Relaxed crystal structures

NbV4Ni4P4 (I4/m), relaxed in r2SCAN:
{"group": "I4/m", "cell": {"a": 9.611, "c": 3.394}, "sites": [["Nb", "2a", 0, 0, 0], ["V", "8h", 0.3057, 0.3703, 0], ["Ni", "8h", 0.1089, 0.588, 0], ["P", "8h", 0.0618, 0.2552, 0]]}

Nb4VNi4P4 (I4/m), relaxed in r2SCAN:
{"group": "I4/m", "cell": {"a": 9.793, "c": 3.514}, "sites": [["Nb", "8h", 0.308, 0.3725, 0], ["V", "2a", 0, 0, 0], ["Ni", "8h", 0.1098, 0.5851, 0], ["P", "8h", 0.0557, 0.2569, 0]]}

Ti4NbNi4P4 (I4/m), relaxed in r2SCAN:
{"group": "I4/m", "cell": {"a": 9.791, "c": 3.491}, "sites": [["Ti", "8h", 0.3003, 0.3723, 0], ["Nb", "2a", 0, 0, 0], ["Ni", "8h", 0.1088, 0.5837, 0], ["P", "8h", 0.0598, 0.2558, 0]]}

TaNb4Ni4P4 (I4/m), relaxed in r2SCAN:
{"group": "I4/m", "cell": {"a": 9.921, "c": 3.51}, "sites": [["Ta", "2a", 0, 0, 0], ["Nb", "8h", 0.3057, 0.3688, 0], ["Ni", "8h", 0.1098, 0.5843, 0], ["P", "8h", 0.0548, 0.2605, 0]]}

Zr4NbNi4P4 (I4/m), relaxed in r2SCAN:
{"group": "I4/m", "cell": {"a": 10.179, "c": 3.636}, "sites": [["Zr", "8h", 0.3011, 0.3717, 0], ["Nb", "2a", 0, 0, 0], ["Ni", "8h", 0.1083, 0.5799, 0], ["P", "8h", 0.0559, 0.2617, 0]]}

NbMo4Ni4P4 (I4/m), relaxed in r2SCAN:
{"group": "I4/m", "cell": {"a": 9.788, "c": 3.426}, "sites": [["Nb", "2a", 0, 0, 0], ["Mo", "8h", 0.3061, 0.373, 0], ["Ni", "8h", 0.1071, 0.5854, 0], ["P", "8h", 0.0619, 0.2594, 0]]}
